Relaxed structures: I41/amd Sn(100) on Pm-3m ThTe(110)

8 cells of Sn(100) on 7 of ThTe(110), with [01-1] along [1-11]; the film is strained by +2.1% and −3.3% in the plane and +0.2% along its normal. The learned potential PET-MAD placed the film on the substrate, for up to three pairs of terminations. DFT then relaxed up to 6 Å on each side of the interface, with the rest of the substrate held and the rest of the film rigid, and the same atoms of each slab alone.

The interface (Sn64Te35Th35), relaxed in r2SCAN+rVV10:
134
Lattice="3.852 5.4475 0 -19.2599 10.895 0 0 0 35.84" pbc="T T F"
Te -1.936 2.73 6.631
Te 1.916 2.73 6.631
Te -13.492 8.178 6.631
Te -9.64 8.178 6.631
Te -5.788 8.178 6.631
Te -1.936 8.178 6.631
Te -13.492 13.625 6.631
Th -0.014 0.008 6.97
Th -7.718 5.456 6.97
Th -3.866 5.456 6.97
Th -0.014 5.456 6.97
Th -15.422 10.903 6.97
Th -11.57 10.903 6.97
Th -7.718 10.903 6.97
Th -3.857 2.727 9.448
Th -0.005 2.727 9.448
Th -11.561 8.175 9.448
Th -7.709 8.175 9.448
Th -3.857 8.175 9.448
Th -15.413 13.622 9.448
Th -11.561 13.622 9.448
Te -5.784 5.449 9.505
Te -1.932 5.449 9.505
Te 1.92 5.449 9.505
Te -17.34 10.896 9.505
Te -13.488 10.896 9.505
Te -9.636 10.896 9.505
Te -5.784 10.896 9.505
Th 0 0 12.184
Te -1.926 2.724 12.184
Te 1.926 2.724 12.184
Th -7.704 5.447 12.184
Th -3.852 5.447 12.184
Th 0 5.447 12.184
Te -13.482 8.171 12.184
Te -9.63 8.171 12.184
Te -5.778 8.171 12.184
Te -1.926 8.171 12.184
Th -15.408 10.895 12.184
Th -11.556 10.895 12.184
Th -7.704 10.895 12.184
Te -13.482 13.619 12.184
Th -3.859 2.713 14.867
Th 0.013 2.746 14.887
Te -5.794 5.42 14.898
Te -1.933 5.437 14.888
Te 1.932 5.47 14.907
Th -7.72 8.144 14.905
Th -3.876 8.142 14.886
Th -11.56 8.172 14.925
Te -17.322 10.932 14.911
Te -13.47 10.923 14.924
Te -9.637 10.89 14.937
Te -5.789 10.875 14.924
Th -11.543 13.644 14.914
Th -15.396 13.659 14.896
Te -1.94 2.762 17.415
Te -1.943 8.082 17.41
Te 1.965 2.81 17.453
Te -9.633 8.121 17.488
Te -5.825 8.098 17.457
Te -13.472 8.203 17.491
Te -13.47 13.723 17.458
Th -7.695 5.344 17.837
Th -3.906 5.406 17.814
Th -11.565 10.939 17.836
Th 0.013 0.11 17.857
Th -0.003 5.459 17.859
Th -15.378 10.971 17.912
Th -7.715 10.869 17.962
Sn -1.516 1.461 20.545
Sn -5.85 4.098 20.46
Sn 0.659 3.744 20.643
Sn -2.664 4.38 20.638
Sn -4.209 7.305 20.596
Sn -8.83 9.249 20.646
Sn -5.657 10.092 20.553
Sn -17.253 11.765 20.564
Sn -14.02 12.494 20.573
Sn -0.709 6.814 20.737
Sn -11.108 7.246 20.724
Sn -15.63 9.108 20.689
Sn -12.68 9.807 20.725
Sn -10.206 11.928 20.676
Sn -7.233 6.78 20.791
Sn -15.573 15.012 20.781
Sn -6.278 4.626 23.38
Sn -5.387 9.305 23.439
Sn -1.166 1.004 23.474
Sn -2.543 3.81 23.547
Sn 0.39 4.488 23.523
Sn -3.957 6.578 23.486
Sn -16.016 9.954 23.516
Sn -9.258 10.056 23.475
Sn -13.637 11.851 23.453
Sn -17.476 12.608 23.456
Sn -10.713 6.49 23.55
Sn -1.019 7.303 23.609
Sn -7.769 7.37 23.637
Sn -12.176 9.17 23.612
Sn -10.711 12.723 23.574
Sn -15.113 14.554 23.631
Sn -1.596 1.953 26.487
Sn -5.841 3.608 26.488
Sn 0.9 3.608 26.488
Sn -3.041 4.676 26.487
Sn -7.286 6.332 26.488
Sn -0.545 6.332 26.488
Sn -11.226 7.4 26.487
Sn -4.485 7.4 26.487
Sn -15.471 9.056 26.488
Sn -8.73 9.056 26.488
Sn -12.671 10.124 26.487
Sn -5.929 10.124 26.487
Sn -16.916 11.78 26.488
Sn -10.175 11.78 26.488
Sn -14.115 12.848 26.487
Sn -15.559 15.572 26.487
Sn -1 0.815 29.271
Sn -2.444 3.539 29.271
Sn -6.473 4.77 29.271
Sn 0.268 4.77 29.271
Sn -10.629 6.263 29.271
Sn -3.889 6.263 29.271
Sn -7.917 7.493 29.271
Sn -1.176 7.493 29.271
Sn -12.074 8.986 29.271
Sn -5.333 8.986 29.271
Sn -16.102 10.217 29.271
Sn -9.361 10.217 29.271
Sn -13.518 11.71 29.271
Sn -17.547 12.941 29.271
Sn -10.806 12.941 29.271
Sn -14.963 14.434 29.271

The strained slab of I41/amd Sn(100) alone (Sn64), relaxed in r2SCAN+rVV10:
64
Lattice="3.852 5.4475 0 -19.2599 10.895 0 0 0 21.6" pbc="T T F"
Sn -1.71 2.144 6.584
Sn -5.795 3.489 6.58
Sn 0.948 3.489 6.582
Sn -3.155 4.868 6.585
Sn -7.239 6.212 6.581
Sn -0.498 6.212 6.581
Sn -11.339 7.592 6.584
Sn -4.601 7.591 6.585
Sn -15.421 8.938 6.581
Sn -8.682 8.937 6.582
Sn -12.781 10.316 6.585
Sn -6.044 10.315 6.584
Sn -16.865 11.661 6.581
Sn -10.125 11.662 6.581
Sn -14.226 13.04 6.585
Sn -15.672 15.764 6.584
Sn -1.02 0.851 9.319
Sn -2.466 3.574 9.32
Sn -6.476 4.777 9.317
Sn 0.266 4.778 9.318
Sn -10.651 6.298 9.319
Sn -3.911 6.298 9.321
Sn -7.919 7.501 9.318
Sn -1.18 7.501 9.317
Sn -12.094 9.023 9.319
Sn -5.356 9.021 9.32
Sn -16.102 10.226 9.318
Sn -9.363 10.225 9.318
Sn -13.537 11.747 9.32
Sn -17.548 12.95 9.318
Sn -10.806 12.95 9.318
Sn -14.982 14.47 9.32
Sn -1.618 1.981 12.277
Sn -5.863 3.636 12.279
Sn 0.878 3.636 12.279
Sn -3.063 4.704 12.277
Sn -7.308 6.36 12.279
Sn -0.567 6.36 12.279
Sn -11.248 7.428 12.277
Sn -4.507 7.428 12.277
Sn -15.493 9.084 12.279
Sn -8.752 9.084 12.279
Sn -12.693 10.152 12.277
Sn -5.952 10.152 12.277
Sn -16.938 11.807 12.279
Sn -10.197 11.807 12.279
Sn -14.137 12.876 12.277
Sn -15.582 15.599 12.277
Sn -1.022 0.843 15.061
Sn -2.466 3.567 15.061
Sn -6.495 4.798 15.062
Sn 0.246 4.798 15.062
Sn -10.652 6.291 15.061
Sn -3.911 6.291 15.061
Sn -7.939 7.521 15.062
Sn -1.198 7.521 15.062
Sn -12.096 9.014 15.061
Sn -5.355 9.014 15.061
Sn -16.125 10.245 15.062
Sn -9.384 10.245 15.062
Sn -13.541 11.738 15.061
Sn -17.569 12.969 15.062
Sn -10.828 12.969 15.062
Sn -14.985 14.462 15.061
